Relaxed crystal structures

Sc2GaTiO6 (P63/mmc), relaxed in r2SCAN+U:
{"group": "P6_3/mmc", "cell": {"a": 5.433, "c": 10.804}, "sites": [["Sc", "4f", "1/3", "2/3", 0.5016], ["Ga", "2c", "1/3", "2/3", 0.25], ["Ti", "2d", "1/3", "2/3", 0.75], ["O", "12k", 0.4983, 0.9966, 0.13]]}

Sc2GaTiO6 (Pna21), relaxed in r2SCAN+U:
{"group": "Pna2_1", "cell": {"a": 5.297, "b": 8.969, "c": 9.786}, "sites": [["Sc", "4a", 0.1778, 0.1508, 0.5807], ["Sc", "4a", 0.6717, 0.0344, 0.8011], ["Ti", "4a", 0.8157, 0.1621, 0.3036], ["Ga", "4a", 0.1679, 0.1559, 0.0045], ["O", "4a", 0.9708, 0.3219, 0.4231], ["O", "4a", 0.5099, 0.496, 0.433], ["O", "4a", 0.6629, 1.0031, 0.204], ["O", "4a", 0.1574, 0.1564, 0.1946], ["O", "4a", 0.8382, 0.1714, 0.6719], ["O", "4a", 0.4959, 0.1749, 0.9451]]}

Sc2GaTiO6 (Ibca), relaxed in r2SCAN+U:
{"group": "Ibca", "cell": {"a": 9.673, "b": 9.658, "c": 9.579}, "sites": [["Ga", "8b", 0.25, 0.25, 0.25], ["Ti", "8c", 0.9642, 0, 0.25], ["Sc", "8d", 0.25, 0.9642, 0], ["Sc", "8e", 0, 0.25, 0.9619], ["O", "16f", 0.3869, 0.1587, 0.3776], ["O", "16f", 0.3822, 0.3909, 0.1605], ["O", "16f", 0.1601, 0.3788, 0.3842]]}

FeSc2GaO6 (Pna21), relaxed in r2SCAN+U:
{"group": "Pna2_1", "cell": {"a": 5.252, "b": 8.94, "c": 9.758}, "sites": [["Sc", "4a", 0.1798, 0.151, 0.5807], ["Sc", "4a", 0.6677, 0.0335, 0.8016], ["Fe", "4a", 0.8132, 0.1609, 0.3062], ["Ga", "4a", 0.1657, 0.1558, 0.007], ["O", "4a", 0.9807, 0.3227, 0.4234], ["O", "4a", 0.5058, 0.4939, 0.4325], ["O", "4a", 0.6628, 1.0048, 0.2018], ["O", "4a", 0.153, 0.1607, 0.1982], ["O", "4a", 0.8384, 0.1702, 0.6728], ["O", "4a", 0.4951, 0.1747, 0.9464]]}

FeSc2GaO6 (Ibca), relaxed in r2SCAN+U:
{"group": "Ibca", "cell": {"a": 9.578, "b": 9.588, "c": 9.635}, "sites": [["Ga", "8b", 0.25, 0.25, 0.25], ["Fe", "8c", 0.9621, 0, 0.25], ["Sc", "8d", 0.25, 0.9647, 0], ["Sc", "8e", 0, 0.25, 0.9616], ["O", "16f", 0.3892, 0.1559, 0.3778], ["O", "16f", 0.3842, 0.3923, 0.1595], ["O", "16f", 0.1619, 0.3775, 0.3842]]}

Sc2GaTiO6 (R-3), relaxed in r2SCAN+U:
{"group": "R-3", "cell": {"a": 5.223, "c": 32.392}, "sites": [["Sc", "6c", 0, 0, 0.3448], ["Sc", "6c", 0, 0, 0.0686], ["Ti", "6c", 0, 0, 0.2529], ["Ga", "6c", 0, 0, 0.4629], ["O", "18f", 0.3669, 0.0449, 0.0365], ["O", "18f", 0.3445, 0.3401, 0.1047]]}

Sc2GaTiO6 (R3), relaxed in r2SCAN+U:
{"group": "R3", "cell": {"a": 5.23, "c": 13.858}, "sites": [["Sc", "3a", 0, 0, 0.355], ["Sc", "3a", 0, 0, 0.6405], ["Ti", "3a", 0, 0, 0.1474], ["Ga", "3a", 0, 0, 0.851], ["O", "9b", 0.3165, 0.0179, 0.2463], ["O", "9b", 0.7009, 0.9968, 0.7512]]}

Sc2O3 (Ia-3), relaxed in r2SCAN+U:
{"group": "Ia-3", "cell": {"a": 9.835}, "sites": [["Sc", "8b", 0.25, 0.25, 0.25], ["Sc", "24d", 0.9641, 0, 0.25], ["O", "48e", 0.3915, 0.1545, 0.3812]]}

Sc2GaTiO6 (P31m), relaxed in r2SCAN+U:
{"group": "P31m", "cell": {"a": 5.746, "c": 11.595}, "sites": [["Sc", "1a", 0, 0, 0.272], ["Sc", "1a", 0, 0, 0.7765], ["Sc", "2b", "1/3", "2/3", 0.2296], ["Sc", "2b", "1/3", "2/3", 0.7366], ["Ga", "3c", 0.3338, 0, -0.0002], ["Ti", "3c", 0.666, 0, 0.4997], ["O", "3c", 0.3048, 0, 0.165], ["O", "3c", 0.6953, 0, 0.6714], ["O", "3c", 0.6365, 0, 0.3302], ["O", "3c", 0.3622, 0, 0.8364], ["O", "1a", 0, 0, 0.4672], ["O", "1a", 0, 0, 0.9734], ["O", "2b", "1/3", "2/3", 0.0211], ["O", "2b", "1/3", "2/3", 0.5238]]}

Sc2GaTiO6 (P1), relaxed in r2SCAN+U:
{"group": "P1", "cell": {"a": 5.767, "b": 5.768, "c": 11.569, "alpha": 89.84, "beta": 89.86, "gamma": 120.06}, "sites": [["Sc", "1a", 0, 0, 0.274], ["Sc", "1a", -0.0061, 0.0091, 0.7712], ["Sc", "1a", 0.329, 0.6722, 0.2314], ["Sc", "1a", 0.6697, 0.3429, 0.2312], ["Sc", "1a", 0.3281, 0.6817, 0.731], ["Sc", "1a", 0.6607, 0.3473, 0.731], ["Ti", "1a", 0.3243, 0.0101, -0.0026], ["Ga", "1a", -0.0015, 0.3466, -0.0011], ["Ga", "1a", 0.6618, 0.6735, -0.0007], ["Ti", "1a", 0.7108, 0.0587, 0.4987], ["Ga", "1a", -0.0039, 0.6375, 0.4979], ["Ti", "1a", 0.2848, 0.3476, 0.499], ["O", "1a", 0.3104, 0.0091, 0.1739], ["O", "1a", -0.0009, 0.3104, 0.1641], ["O", "1a", 0.6938, 0.7042, 0.1671], ["O", "1a", 0.7002, 0.0198, 0.6691], ["O", "1a", -0.0064, 0.6968, 0.6663], ["O", "1a", 0.2937, 0.3202, 0.6687], ["O", "1a", 0.65, 0.0185, 0.3352], ["O", "1a", -0.0046, 0.6364, 0.3299], ["O", "1a", 0.3505, 0.3732, 0.3349], ["O", "1a", 0.3537, 0.0107, 0.8271], ["O", "1a", -0.0033, 0.3749, 0.8364], ["O", "1a", 0.6339, 0.6477, 0.8347], ["O", "1a", -0.001, 0.973, 0.4728], ["O", "1a", 0.99, 0.0083, 0.972], ["O", "1a", 0.3344, 0.6735, 0.0236], ["O", "1a", 0.6702, 0.3492, 0.0243], ["O", "1a", 0.3594, 0.7053, 0.5232], ["O", "1a", 0.6331, 0.3394, 0.523]]}

Sc2GaTiO6 (P-31c), relaxed in r2SCAN+U:
{"group": "P-31c", "cell": {"a": 5.223, "c": 21.595}, "sites": [["Sc", "4f", "1/3", "2/3", 0.0172], ["Sc", "4e", 0, 0, 0.1029], ["Ti", "4f", "1/3", "2/3", 0.8794], ["Ga", "4f", "1/3", "2/3", 0.1943], ["O", "12i", 0.3669, 0.0449, 0.0547], ["O", "12i", 0.3446, 0.3401, 0.1571]]}

Sc2GaTiO6 (R-3), relaxed in HSE06:
{"group": "R-3", "cell": {"a": 5.213, "c": 32.433}, "sites": [["Sc", "6c", 0, 0, 0.3446], ["Sc", "6c", 0, 0, 0.0683], ["Ti", "6c", 0, 0, 0.2532], ["Ga", "6c", 0, 0, 0.4626], ["O", "18f", 0.3675, 0.0452, 0.0364], ["O", "18f", 0.3464, 0.3402, 0.1043]]}

Sc2GaTiO6 (Pna21), relaxed in HSE06:
{"group": "Pna2_1", "cell": {"a": 5.288, "b": 8.956, "c": 9.78}, "sites": [["Sc", "4a", 0.1766, 0.1508, 0.5807], ["Sc", "4a", 0.6716, 0.0339, 0.8007], ["Ti", "4a", 0.8155, 0.1621, 0.3035], ["Ga", "4a", 0.1678, 0.156, 0.0043], ["O", "4a", 0.9705, 0.3215, 0.4223], ["O", "4a", 0.5104, 0.4957, 0.4327], ["O", "4a", 0.6643, 0.0032, 0.2047], ["O", "4a", 0.1565, 0.1568, 0.1947], ["O", "4a", 0.8367, 0.1712, 0.671], ["O", "4a", 0.4961, 0.1748, 0.9449]]}

Sc2GaTiO6 (Pbcm), relaxed in r2SCAN+U:
{"group": "Pbcm", "cell": {"a": 6.358, "b": 12.179, "c": 5.569}, "sites": [["Sc", "4d", 0.1231, 0.0572, 0.25], ["Sc", "4d", 0.3744, 0.5473, 0.25], ["Ga", "4d", 0.1255, 0.8092, 0.25], ["Ti", "4c", 0.379, 0.25, 0], ["O", "4d", 0.1334, 0.2374, 0.25], ["O", "4d", 0.3802, 0.7352, 0.25], ["O", "8e", 0.1255, 0.5857, 0.5057], ["O", "8e", 0.3762, 0.0877, 0.0062]]}
